Relaxed crystal structures

In2GaAlO6 (Pm), relaxed in r2SCAN:
{"group": "Pm", "cell": {"a": 5.672, "b": 3.274, "c": 6.312, "beta": 107.43}, "sites": [["In", "1a", 0, 0, 0], ["In", "1b", 0.498, 0.5, -0.0061], ["Al", "1a", 0.4987, 0, 0.4932], ["Ga", "1b", 0.9967, 0.5, 0.4949], ["O", "1a", 0.3943, 0, 0.175], ["O", "1a", 0.6049, 0, 0.8091], ["O", "1b", 0.8876, 0.5, 0.1708], ["O", "1b", 0.1038, 0.5, 0.8172], ["O", "1a", 0.1722, 0, 0.4893], ["O", "1b", 0.6534, 0.5, 0.4902]]}
